Relaxed structures: Im-3m Nb(110) on Pm-3n Mo3Ga(110)

9 cells of Nb(110) on 2 of Mo3Ga(110), with [1-1-1] along [1-11]; the film is strained by −0.1% and −0.1% in the plane and +0.3% along its normal. The learned potential PET-MAD placed the film on the substrate, for up to three pairs of terminations. DFT then relaxed up to 6 Å on each side of the interface, with the rest of the substrate held and the rest of the film rigid, and the same atoms of each slab alone.

The interface (Ga16Mo48Nb45), relaxed in r2SCAN+rVV10:
109
Lattice="4.9352 6.9794 0 -4.9352 6.9794 0 0 0 38.4" pbc="T T F"
Ga -2.468 3.519 7.192
Ga 2.467 3.519 7.192
Ga 0.009 6.951 7.188
Ga 0.009 13.93 7.188
Mo -0.002 4.271 7.979
Mo -2.461 6.199 7.984
Mo 2.474 6.199 7.984
Mo -0.002 11.25 7.979
Mo -1.229 1.745 8.883
Mo 1.235 1.746 8.884
Mo -1.229 8.725 8.883
Mo 1.235 8.725 8.884
Mo -2.465 4.431 9.692
Mo 2.47 4.431 9.692
Mo 0.003 6.039 9.688
Mo 0.003 13.018 9.688
Ga 0.003 3.489 10.58
Ga -2.464 6.981 10.58
Ga 2.471 6.981 10.58
Ga 0.003 10.469 10.58
Mo 0.001 0.881 11.43
Mo 0.001 7.86 11.43
Mo -2.465 9.589 11.431
Mo 2.47 9.589 11.431
Mo -3.701 5.235 12.301
Mo -1.234 5.234 12.301
Mo 1.234 5.234 12.301
Mo 3.701 5.235 12.301
Mo 0 2.617 13.173
Mo -2.468 7.852 13.173
Mo 2.468 7.852 13.173
Mo 0 9.597 13.173
Ga 0 0 14.046
Ga -2.468 3.49 14.046
Ga 2.468 3.49 14.046
Ga 0 6.979 14.046
Mo 0.007 4.371 14.927
Mo -2.466 6.091 14.906
Mo 2.46 6.098 14.927
Mo -0.001 11.358 14.906
Mo -1.234 1.745 15.78
Mo 1.228 1.754 15.792
Mo -1.234 8.724 15.772
Mo 1.239 8.715 15.791
Mo -2.442 4.359 16.646
Mo -0.025 13.089 16.646
Mo 2.467 4.367 16.683
Mo 0.001 6.102 16.683
Ga 0.027 3.473 17.534
Ga -2.475 6.987 17.457
Ga 2.441 6.996 17.534
Ga 0.008 10.461 17.457
Mo -0.011 0.852 18.457
Mo -0.036 7.851 18.462
Mo -2.431 9.598 18.462
Mo 2.479 9.617 18.457
Mo -3.701 5.234 19.158
Mo -1.202 5.229 19.22
Mo 3.67 5.24 19.22
Mo 1.234 5.234 19.381
Mo -2.639 7.613 20.031
Mo 0.171 9.835 20.032
Mo 0.068 2.646 20.116
Mo 2.4 7.823 20.116
Nb -0.472 7.185 21.53
Nb -1.995 10.262 21.53
Nb -2.411 4.841 21.771
Nb -0.056 12.606 21.771
Nb 0.282 4.234 22.036
Nb 2.187 6.234 22.036
Nb -1.234 1.744 22.266
Nb -3.469 8.062 22.335
Nb 1.002 9.385 22.335
Nb 2.627 4.793 24.3
Nb -0.159 5.675 24.3
Nb -2.883 6.365 24.334
Nb -1.233 8.724 24.256
Nb 0.416 11.082 24.334
Nb 0.96 2.57 24.427
Nb -1.792 3.348 24.425
Nb 4.26 7.121 24.425
Nb 1.508 7.898 24.427
Nb -1.233 1.745 26.682
Nb 0.412 4.071 26.682
Nb -2.33 4.846 26.682
Nb 2.057 6.397 26.682
Nb -0.685 7.173 26.682
Nb -3.427 7.948 26.682
Nb 0.96 9.499 26.682
Nb -1.782 10.275 26.682
Nb -0.137 12.601 26.682
Nb 0.962 2.519 29.032
Nb -1.78 3.295 29.032
Nb 2.607 4.846 29.032
Nb -0.135 5.621 29.032
Nb -2.877 6.397 29.032
Nb 4.252 7.172 29.032
Nb 1.51 7.948 29.032
Nb -1.232 8.723 29.032
Nb 0.414 11.05 29.032
Nb -1.23 1.741 31.263
Nb 0.415 4.067 31.263
Nb -2.327 4.843 31.263
Nb 2.06 6.394 31.263
Nb -0.682 7.169 31.263
Nb -3.424 7.945 31.263
Nb 0.963 9.496 31.263
Nb -1.778 10.271 31.263
Nb -0.133 12.598 31.263

The strained slab of Im-3m Nb(110) alone (Nb45), relaxed in r2SCAN+rVV10:
45
Lattice="4.9352 6.9794 0 -4.9352 6.9794 0 0 0 22.4" pbc="T T F"
Nb 0.412 4.068 6.598
Nb -2.329 4.843 6.598
Nb 2.057 6.394 6.598
Nb -0.684 7.17 6.598
Nb -3.426 7.945 6.598
Nb 3.702 8.721 6.598
Nb 0.961 9.496 6.598
Nb -1.781 10.272 6.598
Nb -0.136 12.598 6.598
Nb 0.961 2.518 8.852
Nb -1.781 3.294 8.852
Nb 2.606 4.845 8.852
Nb -0.136 5.62 8.852
Nb -2.878 6.396 8.852
Nb 4.251 7.171 8.852
Nb 1.509 7.947 8.852
Nb -1.233 8.722 8.852
Nb 0.412 11.048 8.852
Nb -1.233 1.744 11.198
Nb 0.412 4.07 11.198
Nb -2.33 4.846 11.198
Nb 2.057 6.397 11.198
Nb -0.684 7.172 11.198
Nb -3.426 7.948 11.198
Nb 0.961 9.499 11.198
Nb -1.781 10.274 11.198
Nb -0.136 12.601 11.198
Nb 0.962 2.519 13.548
Nb -1.779 3.294 13.548
Nb 2.607 4.845 13.548
Nb -0.134 5.621 13.548
Nb -2.876 6.396 13.548
Nb 4.253 7.172 13.548
Nb 1.511 7.947 13.548
Nb -1.231 8.723 13.548
Nb 0.414 11.049 13.548
Nb -1.23 1.74 15.778
Nb 0.415 4.067 15.778
Nb -2.326 4.842 15.778
Nb 2.061 6.393 15.778
Nb -0.681 7.169 15.778
Nb -3.423 7.944 15.778
Nb 0.964 9.495 15.778
Nb -1.778 10.271 15.778
Nb -0.133 12.597 15.778

The interface (Ga16Mo48Nb45), relaxed in r2SCAN+rVV10:
109
Lattice="4.9352 6.9794 0 -4.9352 6.9794 0 0 0 38.4" pbc="T T F"
Ga 0.005 6.944 7.009
Ga 0.005 13.924 7.009
Mo 0.009 4.324 7.906
Mo -2.465 6.276 7.877
Mo 2.47 6.276 7.877
Mo 0.009 11.304 7.906
Mo -3.717 8.679 8.784
Mo -1.216 8.68 8.778
Mo 1.218 8.679 8.784
Mo 3.719 8.68 8.778
Mo -2.469 4.39 9.402
Mo 2.466 4.39 9.402
Mo 0 6.036 9.543
Mo 0 13.015 9.543
Ga 0 3.481 10.442
Ga 0 10.46 10.442
Ga -2.466 6.954 10.463
Ga 2.469 6.954 10.463
Mo 0 0.882 11.301
Mo 0 7.862 11.301
Mo -2.467 9.605 11.267
Mo 2.468 9.605 11.267
Mo -1.238 5.224 12.165
Mo 1.235 5.224 12.163
Mo -1.238 12.204 12.165
Mo 1.235 12.203 12.163
Mo 0 2.617 13.024
Mo -2.468 7.852 13.024
Mo 2.468 7.852 13.024
Mo 0 9.597 13.024
Ga 0 0 13.896
Ga -2.468 3.49 13.896
Ga 2.468 3.49 13.896
Ga 0 6.979 13.896
Mo 0 4.362 14.769
Mo -2.468 6.107 14.769
Mo 2.468 6.107 14.769
Mo 0 11.342 14.769
Mo -3.696 8.721 15.633
Mo -1.24 8.722 15.628
Mo 1.237 8.718 15.63
Mo 3.699 8.723 15.624
Mo -2.47 4.378 16.511
Mo 2.473 4.377 16.517
Mo -0.001 6.098 16.523
Mo -0.002 13.07 16.513
Ga -0.003 3.504 17.374
Ga -2.462 6.964 17.37
Ga 2.467 6.991 17.368
Ga 0.002 10.453 17.374
Mo 0.015 0.896 18.244
Mo -2.466 9.555 18.226
Mo 2.466 9.561 18.224
Mo -0.006 7.857 18.303
Mo 1.22 5.289 19.13
Mo 3.702 5.272 19.093
Mo 1.214 12.212 19.128
Mo -1.217 5.251 19.191
Mo 0.065 2.643 19.965
Mo -2.444 7.728 19.965
Mo 2.416 7.809 20.015
Mo -0.038 9.613 19.994
Ga 2.492 3.571 20.715
Ga 2.492 10.398 20.708
Nb -4.875 6.949 21.03
Nb -0.154 6.996 21.259
Nb 0.19 4.287 22.032
Nb 2.416 6.147 22.006
Nb -0.153 11.411 21.979
Nb -2.491 5.634 22.093
Nb -1.028 1.861 22.471
Nb -2.934 8.613 22.455
Nb 1.1 9.044 22.585
Nb 2.845 4.737 24.407
Nb 0.101 5.716 24.388
Nb 4.623 7.026 24.353
Nb -0.934 8.788 24.548
Nb -1.563 3.404 24.56
Nb -2.578 6.536 24.631
Nb 1.081 2.59 24.667
Nb 1.917 7.77 24.671
Nb 0.728 11.061 24.654
Nb -0.941 1.732 26.879
Nb 0.704 4.059 26.879
Nb -2.038 4.834 26.879
Nb 2.349 6.385 26.879
Nb -0.393 7.161 26.879
Nb -3.134 7.936 26.879
Nb 1.252 9.487 26.879
Nb -1.489 10.263 26.879
Nb 0.156 12.589 26.879
Nb 1.254 2.507 29.229
Nb -1.488 3.283 29.229
Nb 2.899 4.834 29.229
Nb 0.158 5.609 29.229
Nb -2.584 6.385 29.229
Nb 4.544 7.16 29.229
Nb 1.803 7.936 29.229
Nb -0.939 8.711 29.229
Nb 0.706 11.038 29.229
Nb -0.938 1.729 31.459
Nb 0.707 4.055 31.459
Nb -2.034 4.831 31.459
Nb 2.352 6.382 31.459
Nb -0.389 7.157 31.459
Nb -3.131 7.933 31.459
Nb 1.256 9.484 31.459
Nb -1.486 10.259 31.459
Nb 0.159 12.586 31.459

The interface (Ga16Mo48Nb45), relaxed in r2SCAN+rVV10:
109
Lattice="4.9352 6.9794 0 -4.9352 6.9794 0 0 0 38.4" pbc="T T F"
Mo 0.242 4.204 7.265
Mo -2.239 6.259 7.268
Mo 2.696 6.259 7.268
Mo 0.242 11.184 7.265
Mo 1.195 1.71 8.141
Mo 1.195 8.689 8.141
Mo -1.269 8.765 8.141
Mo 3.667 8.765 8.141
Mo -2.477 4.4 8.729
Mo 2.458 4.4 8.729
Mo -0.012 6.07 8.725
Mo -0.012 13.05 8.725
Ga -0.003 3.509 9.79
Ga -2.472 6.964 9.788
Ga 2.464 6.964 9.788
Ga -0.003 10.488 9.79
Mo 0 0.866 10.613
Mo 0 7.845 10.613
Mo -2.466 9.604 10.614
Mo 2.469 9.604 10.614
Mo -3.7 5.236 11.483
Mo -1.233 5.235 11.485
Mo 1.236 5.236 11.483
Mo 3.702 5.235 11.485
Mo 0 2.617 12.345
Mo -2.468 7.852 12.345
Mo 2.468 7.852 12.345
Mo 0 9.597 12.345
Ga 0 0 13.217
Ga -2.468 3.49 13.217
Ga 2.468 3.49 13.217
Ga 0 6.979 13.217
Mo 0 4.362 14.09
Mo -2.468 6.107 14.09
Mo 2.468 6.107 14.09
Mo 0 11.342 14.09
Mo -1.231 1.751 14.934
Mo -1.239 8.729 14.946
Mo -3.696 8.719 14.957
Mo 1.228 8.734 14.952
Mo -2.461 4.394 15.836
Mo 2.458 4.371 15.837
Mo -0.013 6.093 15.838
Mo 0.026 13.07 15.825
Ga 2.474 7.007 16.646
Ga -0.016 3.476 16.706
Ga -2.444 6.987 16.739
Ga -0.009 10.469 16.695
Mo 0.017 0.915 17.532
Mo 0.007 7.95 17.548
Mo 2.47 9.544 17.547
Mo -2.472 9.539 17.619
Mo 1.202 5.261 18.302
Mo 3.71 5.283 18.347
Mo -3.674 5.196 18.415
Mo -1.238 5.225 18.524
Mo 2.493 7.719 19.296
Mo 0.104 2.572 19.387
Mo -0.043 9.813 19.421
Mo -2.4 7.802 19.455
Ga 0.114 7.072 19.924
Ga -0.007 13.939 19.935
Ga 2.413 3.751 19.979
Ga 2.566 10.242 20.023
Nb 1.884 5.971 21.713
Nb -0.465 12.044 21.732
Nb 0.059 3.836 21.765
Nb 3.493 8.376 21.895
Nb 0.762 8.953 21.907
Nb -2.791 4.613 22.134
Nb -1.091 6.727 22.124
Nb -3.714 7.683 22.076
Nb -1.978 9.711 22.183
Nb 1.289 7.558 24.228
Nb 0.634 2.192 24.311
Nb -2.059 2.93 24.302
Nb 2.341 4.494 24.253
Nb -0.396 5.215 24.258
Nb 3.935 6.744 24.263
Nb 0.139 10.649 24.305
Nb -3.202 6.032 24.38
Nb -1.498 8.314 24.393
Nb 0.131 3.695 26.616
Nb -2.611 4.47 26.616
Nb 1.776 6.021 26.616
Nb -0.966 6.797 26.616
Nb -3.708 7.572 26.616
Nb 3.421 8.348 26.616
Nb 0.679 9.123 26.616
Nb -2.062 9.899 26.616
Nb -0.417 12.225 26.616
Nb 0.681 2.143 28.966
Nb -2.061 2.918 28.966
Nb 2.326 4.47 28.966
Nb -0.416 5.245 28.966
Nb -3.157 6.021 28.966
Nb 3.971 6.796 28.966
Nb 1.23 7.571 28.966
Nb -1.512 8.347 28.966
Nb 0.133 10.673 28.966
Nb 0.134 3.691 31.197
Nb -2.608 4.466 31.197
Nb 1.779 6.017 31.197
Nb -0.963 6.793 31.197
Nb -3.704 7.568 31.197
Nb 3.424 8.344 31.197
Nb 0.682 9.119 31.197
Nb -2.059 9.895 31.197
Nb -0.414 12.221 31.197
